Relaxed structures from a DFT study of Bi(NMe2)3 adsorbed on hydroxylated α-Al2O3(0001), with 15.3 bridging OH per nm²

They can include metastable forms and reference structures, such as a clean host or a free molecule. Learned potentials proposed many of the starting structures, and made any amorphous part.

A slab (Al49BiC6H39N3O84), relaxed in r2SCAN+rVV10 with the first 35 atoms held:
182
Lattice="12.5758 0 0 -6.2879 10.891 0 0 0 31" pbc="T T F"
Al 0.001 0 5
Al 8.085 1.556 5
Al 3.594 3.112 5
Al -0.897 4.668 5
Al 7.187 6.224 5
Al 2.696 7.78 5
Al -1.796 9.335 5
O 11.002 0.59 5.137
O 1.299 1.069 5.137
O 3.871 1.453 5.137
O 6.511 2.146 5.137
O 9.383 2.625 5.137
O -0.621 3.009 5.137
O 2.019 3.702 5.137
O 4.892 4.181 5.137
O 7.464 4.565 5.137
O -2.472 5.258 5.137
O 0.401 5.737 5.137
O 2.972 6.121 5.137
O 5.612 6.814 5.137
O -4.091 7.293 5.137
O -1.519 7.677 5.137
O 1.121 8.369 5.137
O 3.994 8.848 5.137
O 6.565 9.233 5.137
O -3.37 9.925 5.137
O -0.498 10.404 5.137
O 2.074 10.789 5.137
Al 5.391 1.038 6.002
Al 0.899 2.594 6.002
Al 8.984 4.149 6.002
Al 4.492 5.705 6.002
Al 0.001 7.261 6.002
Al -4.49 8.817 6.002
Al 3.594 10.373 6.002
Al 2.695 0.521 6.281
Al 10.78 2.074 6.28
Al 6.289 3.631 6.28
Al 1.798 5.187 6.282
Al -2.696 6.743 6.281
Al 5.391 8.298 6.281
Al 0.9 9.854 6.28
O 4.275 0.066 7.281
O 6.79 0.557 7.275
O 9.599 0.931 7.276
O -0.217 1.627 7.28
O 2.297 2.118 7.278
O 5.108 2.488 7.279
O 7.869 3.174 7.277
O 10.382 3.673 7.28
O 0.612 4.047 7.282
O 3.378 4.731 7.282
O 5.893 5.224 7.278
O 8.698 5.6 7.281
O -1.117 6.292 7.284
O 1.399 6.782 7.279
O 4.211 7.153 7.278
O 6.971 7.845 7.278
O -3.093 8.34 7.281
O -0.284 8.711 7.281
O 2.481 9.396 7.279
O 4.996 9.892 7.277
O -4.775 10.27 7.279
Al 8.088 1.55 8.146
Al 0.002 0.003 8.153
Al 3.595 3.11 8.154
Al -0.899 4.67 8.151
Al 7.184 6.226 8.153
Al 2.701 7.773 8.152
Al -1.797 9.338 8.151
Al 5.388 1.038 8.608
Al 0.893 2.6 8.614
Al 8.981 4.147 8.605
Al 4.495 5.701 8.615
Al -0.003 7.266 8.611
Al -4.494 8.821 8.611
Al 3.601 10.362 8.612
O 8.364 0.105 9.454
O 11.196 0.474 9.455
O 1.106 0.972 9.463
O 3.871 1.686 9.457
O 6.7 2.017 9.468
O 9.193 2.517 9.457
O -0.631 3.24 9.479
O 2.201 3.596 9.471
O 4.712 4.071 9.471
O 7.467 4.763 9.469
O -2.296 5.154 9.474
O 0.214 5.635 9.465
O 2.975 6.339 9.466
O 5.802 6.684 9.471
O 8.292 7.187 9.464
O -1.527 7.914 9.469
O 1.308 8.25 9.469
O 3.816 8.732 9.465
O 6.572 9.445 9.467
O -3.192 9.827 9.475
O -0.677 10.298 9.46
Al 2.692 0.556 10.39
Al 10.771 2.061 10.369
Al 6.296 3.598 10.39
Al 1.799 5.187 10.391
Al -2.706 6.774 10.381
Al 5.408 8.287 10.411
Al 0.907 9.835 10.383
Al 8.075 1.527 10.718
Al 3.581 3.144 10.732
Al -0.917 4.714 10.719
Al 7.176 6.182 10.723
Al 2.69 7.792 10.722
Al -1.803 9.386 10.719
Al 6.28 10.884 10.725
O 9.629 1.126 11.547
O 4.086 0.015 11.61
O 6.947 0.409 11.607
H 4.827 0.642 11.64
O -0.417 1.557 11.613
O 2.431 2.037 11.589
H 0.352 2.157 11.607
O 5.117 2.634 11.567
O 7.658 3.033 11.65
O 10.466 3.621 11.613
O 0.603 4.226 11.583
O 3.173 4.662 11.633
O 6.06 5.059 11.615
O 8.729 5.9 11.631
O -1.325 6.25 11.604
O 1.553 6.67 11.61
H -0.575 6.867 11.638
O 4.22 7.313 11.585
O 6.745 7.682 11.638
O -3.011 8.312 11.601
O -0.281 8.868 11.569
O 2.292 9.317 11.623
O 5.168 9.761 11.6
H 3.053 9.926 11.615
O -4.749 10.57 11.637
H 8.498 3.508 11.659
H 3.914 5.292 11.66
H 7.58 8.151 11.737
H -4.343 9.709 11.783
H 9.165 5.081 11.883
H 7.354 0.127 12.43
H 2.717 1.661 12.424
H 1.954 6.389 12.437
H -2.733 7.925 12.437
H 9.853 1.321 12.484
H 5.281 2.89 12.474
H -1.797 3.29 12.46
H 0.768 4.513 12.481
H 6.452 4.813 12.456
H 4.4 7.627 12.473
H -0.126 9.139 12.474
H 5.461 9.567 12.525
H -4.572 9.683 13.936
H 2.899 10.503 13.914
H 8.162 1.02 14.224
H 7.362 8.055 14.182
N 10.204 1.418 14.259
N 5.92 9.577 14.284
C 9.094 0.516 14.519
Bi -0.242 0.884 14.485
H 9.081 3.175 14.503
C 7.285 9.097 14.514
H -1.756 3.383 14.745
C 9.98 2.7 14.918
H 5.096 7.756 14.889
H 3.983 9.126 14.999
C 5.019 8.823 15.143
H 8.979 0.233 15.576
H -5.005 9.143 15.578
H 9.849 2.615 16.007
H 5.267 8.913 16.212
H 1.645 1.966 16.542
N -0.187 0.949 16.641
H 10.531 0.071 17.04
C 0.884 1.677 17.274
C 11.336 0.594 17.556
H 0.533 2.599 17.767
H 1.389 1.072 18.043
H 10.898 1.477 18.052
H 5.413 10.819 18.356

A slab (Al49BiC6H39N3O84), relaxed in r2SCAN+rVV10 with the first 35 atoms held:
182
Lattice="12.5758 0 0 -6.2879 10.891 0 0 0 31" pbc="T T F"
Al 0.001 0 5
Al 8.085 1.556 5
Al 3.594 3.112 5
Al -0.897 4.668 5
Al 7.187 6.224 5
Al 2.696 7.78 5
Al -1.796 9.335 5
O 11.002 0.59 5.137
O 1.299 1.069 5.137
O 3.871 1.453 5.137
O 6.511 2.146 5.137
O 9.383 2.625 5.137
O -0.621 3.009 5.137
O 2.019 3.702 5.137
O 4.892 4.181 5.137
O 7.464 4.565 5.137
O -2.472 5.258 5.137
O 0.401 5.737 5.137
O 2.972 6.121 5.137
O 5.612 6.814 5.137
O -4.091 7.293 5.137
O -1.519 7.677 5.137
O 1.121 8.369 5.137
O 3.994 8.848 5.137
O 6.565 9.233 5.137
O -3.37 9.925 5.137
O -0.498 10.404 5.137
O 2.074 10.789 5.137
Al 5.391 1.038 6.002
Al 0.899 2.594 6.002
Al 8.984 4.149 6.002
Al 4.492 5.705 6.002
Al 0.001 7.261 6.002
Al -4.49 8.817 6.002
Al 3.594 10.373 6.002
Al 2.695 0.521 6.281
Al 10.78 2.074 6.279
Al 6.288 3.631 6.282
Al 1.799 5.187 6.282
Al -2.696 6.743 6.28
Al 5.391 8.298 6.282
Al 0.9 9.853 6.28
O 4.275 0.065 7.281
O 6.789 0.556 7.276
O 9.597 0.932 7.277
O -0.219 1.627 7.277
O 2.297 2.118 7.276
O 5.108 2.488 7.279
O 7.87 3.173 7.281
O 10.38 3.672 7.28
O 0.611 4.047 7.277
O 3.381 4.733 7.28
O 5.894 5.224 7.281
O 8.696 5.599 7.282
O -1.118 6.292 7.282
O 1.4 6.783 7.278
O 4.212 7.154 7.28
O 6.97 7.844 7.279
O -3.094 8.339 7.281
O -0.284 8.712 7.28
O 2.482 9.396 7.281
O 4.996 9.893 7.278
O -4.775 10.268 7.278
Al 8.087 1.548 8.145
Al -0.899 4.67 8.146
Al -1.798 9.337 8.15
Al 0.004 0.005 8.151
Al 3.594 3.113 8.158
Al 7.184 6.226 8.156
Al 2.703 7.773 8.154
Al 5.384 1.037 8.608
Al 0.896 2.6 8.612
Al 8.979 4.145 8.607
Al 4.496 5.7 8.619
Al -0.001 7.267 8.608
Al -4.497 8.821 8.608
Al 3.6 10.36 8.612
O 8.364 0.107 9.46
O 11.187 0.48 9.453
O 1.099 0.966 9.452
O 3.87 1.682 9.455
O 6.698 2.016 9.467
O 9.195 2.515 9.471
O -0.631 3.245 9.47
O 2.202 3.605 9.455
O 4.707 4.07 9.475
O 7.463 4.76 9.472
O -2.298 5.153 9.471
O 0.213 5.638 9.459
O 2.976 6.34 9.467
O 5.803 6.686 9.481
O 8.288 7.187 9.467
O -1.526 7.914 9.463
O 1.309 8.25 9.468
O 3.817 8.734 9.471
O 6.57 9.443 9.471
O -3.196 9.827 9.481
O -0.676 10.298 9.463
Al 2.693 0.569 10.401
Al 10.783 2.071 10.369
Al 6.284 3.595 10.395
Al 1.8 5.185 10.387
Al -2.706 6.77 10.372
Al 5.41 8.291 10.428
Al 0.91 9.832 10.387
Al 12.548 0.008 10.719
Al 8.06 1.529 10.714
Al 3.563 3.129 10.742
Al -0.915 4.72 10.709
Al 7.172 6.175 10.728
Al 2.691 7.788 10.725
Al -1.798 9.386 10.716
O 2.409 2.019 11.546
H -4.407 9.614 11.514
O 6.947 0.406 11.614
O 9.622 1.11 11.552
O -0.42 1.563 11.604
H 0.355 2.156 11.592
O 5.111 2.623 11.562
O 10.481 3.618 11.621
O 0.601 4.228 11.57
O 3.165 4.652 11.64
O 6.053 5.051 11.616
O 8.73 5.896 11.628
O -1.326 6.251 11.599
O 1.551 6.666 11.606
H -0.573 6.866 11.632
O 4.221 7.311 11.588
O -3.005 8.298 11.589
O -0.28 8.863 11.567
O 2.289 9.309 11.629
O 5.17 9.764 11.605
H 3.061 9.902 11.637
O -4.756 10.51 11.614
O -2.212 10.887 11.627
H 4.796 0.647 11.672
O 7.653 3.028 11.65
H 8.484 3.518 11.661
H 3.913 5.274 11.668
O 6.746 7.665 11.668
H 7.594 8.091 11.825
H 9.17 5.086 11.901
H 7.351 0.121 12.437
H 1.941 6.385 12.437
H -2.715 7.905 12.418
H 9.809 1.254 12.478
H 2.475 1.762 12.503
H 5.267 2.845 12.48
H -1.706 3.324 12.451
H 0.771 4.485 12.475
H 6.429 4.805 12.464
H 4.399 7.626 12.476
H -0.117 9.12 12.474
H 5.522 9.663 12.532
H 0.395 2.293 13.927
H 11.542 0.897 13.986
N 2.292 1.457 14.212
N 6.061 9.876 14.208
H 1.694 3.444 14.258
Bi -4.3 10.178 14.286
H 4.332 1.056 14.536
C 1.288 2.457 14.527
H 3.887 2.771 14.521
H 4.112 10.554 14.536
C 11.433 0.029 14.637
H 6.481 7.85 14.608
C 3.565 1.771 14.847
H 4.784 8.31 14.779
C 5.816 8.649 14.955
H 1.005 2.504 15.588
H 11.566 0.342 15.683
H 3.525 1.771 15.946
H 5.94 8.76 16.043
H -3.222 8.154 16.22
N -4.084 10.055 16.447
H 1.241 0.943 16.976
C -3.701 8.773 16.987
H -4.554 8.197 17.387
C -4.77 10.873 17.412
H -2.977 8.885 17.809
H -5.692 10.403 17.8
H 2.157 0.188 18.285

A slab (Al49BiC6H39N3O84), relaxed in r2SCAN+rVV10 with the first 35 atoms held:
182
Lattice="12.5758 0 0 -6.2879 10.891 0 0 0 31" pbc="T T F"
Al 0.001 0 5
Al 8.085 1.556 5
Al 3.594 3.112 5
Al -0.897 4.668 5
Al 7.187 6.224 5
Al 2.696 7.78 5
Al -1.796 9.335 5
O 11.002 0.59 5.137
O 1.299 1.069 5.137
O 3.871 1.453 5.137
O 6.511 2.146 5.137
O 9.383 2.625 5.137
O -0.621 3.009 5.137
O 2.019 3.702 5.137
O 4.892 4.181 5.137
O 7.464 4.565 5.137
O -2.472 5.258 5.137
O 0.401 5.737 5.137
O 2.972 6.121 5.137
O 5.612 6.814 5.137
O -4.091 7.293 5.137
O -1.519 7.677 5.137
O 1.121 8.369 5.137
O 3.994 8.848 5.137
O 6.565 9.233 5.137
O -3.37 9.925 5.137
O -0.498 10.404 5.137
O 2.074 10.789 5.137
Al 5.391 1.038 6.002
Al 0.899 2.594 6.002
Al 8.984 4.149 6.002
Al 4.492 5.705 6.002
Al 0.001 7.261 6.002
Al -4.49 8.817 6.002
Al 3.594 10.373 6.002
Al 2.695 0.521 6.281
Al 10.781 2.075 6.28
Al 6.288 3.63 6.281
Al 1.798 5.187 6.282
Al -2.695 6.741 6.28
Al 5.39 8.298 6.282
Al 0.9 9.854 6.281
O 4.274 0.064 7.281
O 6.789 0.557 7.277
O 9.599 0.931 7.277
O -0.217 1.624 7.275
O 2.298 2.117 7.275
O 5.108 2.489 7.278
O 7.87 3.174 7.281
O 10.381 3.671 7.277
O 0.613 4.048 7.276
O 3.38 4.735 7.279
O 5.891 5.226 7.279
O 8.698 5.6 7.281
O -1.116 6.292 7.283
O 1.399 6.784 7.281
O 4.21 7.156 7.281
O 6.971 7.842 7.281
O -3.094 8.338 7.283
O -0.285 8.712 7.281
O 2.481 9.398 7.282
O 4.996 9.892 7.279
O -4.775 10.264 7.278
Al 0.004 0.005 8.149
Al 8.089 1.549 8.149
Al 7.184 6.221 8.15
Al -1.798 9.337 8.146
Al 3.594 3.114 8.157
Al -0.896 4.666 8.15
Al 2.7 7.777 8.155
Al 5.387 1.041 8.608
Al 0.899 2.598 8.612
Al 8.979 4.143 8.609
Al 4.488 5.702 8.617
Al -0.001 7.264 8.612
Al -4.497 8.817 8.606
Al 3.599 10.366 8.614
O 1.105 0.958 9.447
O 8.367 0.116 9.463
O 11.19 0.476 9.459
O 3.872 1.681 9.454
O 6.701 2.022 9.466
O 9.203 2.516 9.466
O -0.621 3.239 9.462
O 2.204 3.607 9.452
O 4.704 4.072 9.471
O 7.456 4.773 9.461
O -2.291 5.145 9.464
O 0.207 5.639 9.47
O 2.971 6.345 9.469
O 5.794 6.695 9.479
O 8.288 7.184 9.473
O -1.529 7.907 9.47
O 1.305 8.258 9.471
O 3.812 8.739 9.473
O 6.57 9.436 9.475
O -3.196 9.821 9.482
O -0.678 10.299 9.462
Al 2.696 0.57 10.401
Al 10.795 2.071 10.381
Al 6.28 3.6 10.39
Al 1.796 5.187 10.389
Al -2.705 6.739 10.365
Al 5.396 8.294 10.425
Al 0.91 9.85 10.387
Al 12.558 -0.001 10.715
Al 8.076 1.565 10.72
Al 3.56 3.131 10.741
Al -0.925 4.7 10.725
Al 7.143 6.188 10.716
Al 2.681 7.796 10.727
Al -1.8 9.377 10.704
O 2.409 2.017 11.539
O 8.71 5.765 11.548
H -4.385 9.61 11.511
O 6.954 0.433 11.616
O 9.622 1.098 11.567
O -0.391 1.542 11.606
H 0.385 2.133 11.59
O 5.11 2.625 11.558
O 7.668 3.08 11.629
O -2.037 3.555 11.617
H 8.421 3.692 11.639
O 0.612 4.231 11.57
O 3.164 4.655 11.639
O 6.026 5.064 11.608
O -1.348 6.235 11.623
O 1.545 6.672 11.61
H -0.591 6.845 11.65
O 4.213 7.32 11.589
O -3 8.27 11.602
O -0.285 8.873 11.573
O 2.281 9.319 11.633
O 5.177 9.761 11.61
H 3.043 9.925 11.647
O -4.749 10.498 11.616
O -2.212 10.875 11.628
H 4.799 0.631 11.671
H 3.916 5.271 11.666
O 6.741 7.665 11.685
H 7.586 8.11 11.8
H 7.37 0.141 12.431
H -1.617 3.264 12.431
H 6.399 4.79 12.448
H 1.937 6.386 12.438
H -2.621 7.974 12.435
H 9.768 1.363 12.475
H 2.458 1.776 12.507
H 5.27 2.837 12.477
H 0.795 4.46 12.48
H 8.924 5.894 12.47
H 4.386 7.633 12.478
H -0.121 9.157 12.473
H 5.532 9.647 12.525
H 11.609 0.933 13.837
H 0.436 2.347 14.123
N 2.33 1.454 14.169
N 6.065 9.924 14.272
Bi -4.32 10.16 14.284
H 4.111 10.642 14.339
H 4.368 0.967 14.351
C 11.419 0.116 14.533
H 3.984 2.684 14.543
H 1.778 3.435 14.5
C 1.374 2.426 14.671
C 3.638 1.666 14.774
H 6.387 7.908 14.787
H 4.695 8.424 14.777
C 5.717 8.735 15.039
H 11.437 0.496 15.565
H 1.168 2.337 15.748
H 3.642 1.557 15.869
H 5.751 8.88 16.128
H -2.319 8.955 16.178
N -4.134 9.973 16.445
H 0.474 0.195 17.005
C -2.868 9.506 16.951
H -2.209 10.322 17.302
C -4.861 10.749 17.416
H 1.979 0.751 17.759
H -3.003 8.818 17.8
H -5.084 10.152 18.315

A slab (Al49H21O84), relaxed in r2SCAN+rVV10 with the first 35 atoms held:
154
Lattice="12.5758 0 0 -6.2879 10.891 0 0 0 24" pbc="T T F"
Al 0.001 0 5
Al 8.085 1.556 5
Al 3.594 3.112 5
Al -0.897 4.668 5
Al 7.187 6.224 5
Al 2.696 7.78 5
Al -1.796 9.335 5
O 11.002 0.59 5.137
O 1.299 1.069 5.137
O 3.871 1.453 5.137
O 6.511 2.146 5.137
O 9.383 2.625 5.137
O -0.621 3.009 5.137
O 2.019 3.702 5.137
O 4.892 4.181 5.137
O 7.464 4.565 5.137
O -2.472 5.258 5.137
O 0.401 5.737 5.137
O 2.972 6.121 5.137
O 5.612 6.814 5.137
O -4.091 7.293 5.137
O -1.519 7.677 5.137
O 1.121 8.369 5.137
O 3.994 8.848 5.137
O 6.565 9.233 5.137
O -3.37 9.925 5.137
O -0.498 10.404 5.137
O 2.074 10.789 5.137
Al 5.391 1.038 6.002
Al 0.899 2.594 6.002
Al 8.984 4.149 6.002
Al 4.492 5.705 6.002
Al 0.001 7.261 6.002
Al -4.49 8.817 6.002
Al 3.594 10.373 6.002
Al 2.694 0.521 6.282
Al 10.781 2.074 6.28
Al 6.289 3.631 6.28
Al 1.798 5.187 6.281
Al -2.696 6.744 6.28
Al 5.391 8.299 6.281
Al 0.9 9.854 6.28
O 4.275 0.067 7.279
O 6.79 0.557 7.274
O 9.599 0.932 7.279
O -0.219 1.625 7.282
O 2.296 2.117 7.277
O 5.108 2.489 7.278
O 7.87 3.174 7.28
O 10.381 3.672 7.28
O 0.612 4.047 7.279
O 3.379 4.732 7.28
O 5.894 5.224 7.278
O 8.698 5.6 7.281
O -1.117 6.292 7.282
O 1.399 6.782 7.276
O 4.211 7.154 7.278
O 6.97 7.845 7.279
O -3.093 8.34 7.279
O -0.284 8.712 7.279
O 2.481 9.397 7.28
O 4.995 9.894 7.279
O -4.776 10.27 7.279
Al 8.087 1.55 8.145
Al -0.899 4.671 8.147
Al 2.7 7.773 8.149
Al -1.798 9.338 8.15
Al 0.002 0.003 8.159
Al 3.594 3.11 8.155
Al 7.186 6.226 8.152
Al 5.385 1.038 8.608
Al 0.895 2.6 8.614
Al 8.982 4.147 8.607
Al 4.494 5.7 8.612
Al -0.004 7.267 8.609
Al -4.493 8.824 8.611
Al 3.6 10.364 8.611
O 8.364 0.108 9.459
O 11.191 0.469 9.467
O 1.105 0.971 9.463
O 3.87 1.686 9.456
O 6.699 2.02 9.464
O 9.197 2.515 9.47
O -0.632 3.245 9.47
O 2.203 3.599 9.464
O 4.712 4.073 9.47
O 7.466 4.765 9.469
O -2.297 5.155 9.472
O 0.215 5.637 9.459
O 2.974 6.342 9.461
O 5.803 6.684 9.468
O 8.29 7.189 9.465
O -1.527 7.914 9.464
O 1.309 8.252 9.465
O 3.817 8.737 9.469
O 6.569 9.448 9.469
O -3.19 9.827 9.471
O -0.675 10.298 9.457
Al 2.693 0.553 10.397
Al 10.786 2.068 10.371
Al 6.292 3.604 10.39
Al 1.8 5.186 10.387
Al -2.705 6.775 10.379
Al 5.41 8.284 10.389
Al 0.904 9.833 10.384
Al 0.002 0.014 10.742
Al 8.06 1.532 10.711
Al 3.578 3.141 10.733
Al -0.915 4.719 10.711
Al 7.178 6.187 10.726
Al 2.688 7.792 10.72
Al -1.804 9.386 10.718
O 4.087 0.014 11.605
O 6.94 0.412 11.604
H 4.825 0.644 11.638
O 9.616 1.102 11.553
O -0.441 1.564 11.608
O 2.425 2.039 11.577
H 0.327 2.16 11.647
O 5.119 2.639 11.563
O 7.657 3.034 11.646
O 10.478 3.62 11.623
O 0.604 4.229 11.572
O 3.173 4.663 11.628
O 6.061 5.067 11.615
H 3.916 5.29 11.649
O 8.73 5.902 11.626
O -1.324 6.252 11.599
O 1.552 6.67 11.603
H -0.573 6.869 11.632
O 4.227 7.311 11.566
O 6.753 7.704 11.636
O -3.01 8.311 11.599
O -0.283 8.866 11.563
O 2.282 9.31 11.626
O 5.172 9.764 11.622
H 3.036 9.923 11.642
O -4.747 10.571 11.634
H 8.491 3.519 11.659
H 7.598 8.166 11.69
H 9.169 5.092 11.9
H -4.327 9.737 11.865
H 7.32 0.137 12.441
H 2.649 1.674 12.435
H -1.708 3.321 12.45
H 1.932 6.389 12.439
H -2.733 7.925 12.435
H 9.818 1.267 12.473
H 5.28 2.875 12.476
H 0.778 4.479 12.479
H 6.443 4.821 12.461
H 4.399 7.567 12.471
H -0.122 9.116 12.473
H 5.574 9.504 12.455

The free adsorbate (BiC6H18N3), relaxed in r2SCAN+rVV10:
28
BiC6H18N3
Bi 0.74 0.657 -0.95
C -2.144 0.139 -1.845
N -1.403 0.735 -0.749
C -1.936 2.035 -0.387
H -3.173 -0.067 -1.523
H -2.211 0.787 -2.736
H -1.688 -0.808 -2.139
H -1.995 2.739 -1.235
H -1.327 2.488 0.396
H -2.956 1.919 0.002
C 0.096 0.608 2.13
N 0.903 1.245 1.113
C 2.238 1.548 1.58
H -0.072 1.302 2.966
H -0.875 0.332 1.719
H 0.568 -0.297 2.547
H 2.838 1.995 0.782
H 2.782 0.666 1.957
H 2.199 2.276 2.403
C 1.827 -2.196 -1.325
N 0.606 -1.49 -1.007
C -0.206 -2.204 -0.046
H 2.44 -1.618 -2.024
H 1.599 -3.154 -1.811
H 2.446 -2.423 -0.441
H -1.082 -1.61 0.22
H -0.555 -3.152 -0.478
H 0.341 -2.45 0.879
